Relaxed crystal structures

KTmSe2 (R-3m), relaxed in r2SCAN+rVV10:
{"group": "R-3m", "cell": {"a": 4.111, "c": 22.641}, "sites": [["K", "3a", 0, 0, 0], ["Tm", "3b", 0, 0, 0.5], ["Se", "6c", 0, 0, 0.2349]]}

KAcTe2 (P63/mmc), relaxed in r2SCAN+rVV10:
{"group": "P6_3/mmc", "cell": {"a": 4.795, "c": 16.511}, "sites": [["K", "2d", "1/3", "2/3", 0.75], ["Ac", "2a", 0, 0, 0], ["Te", "4f", "1/3", "2/3", 0.1126]]}
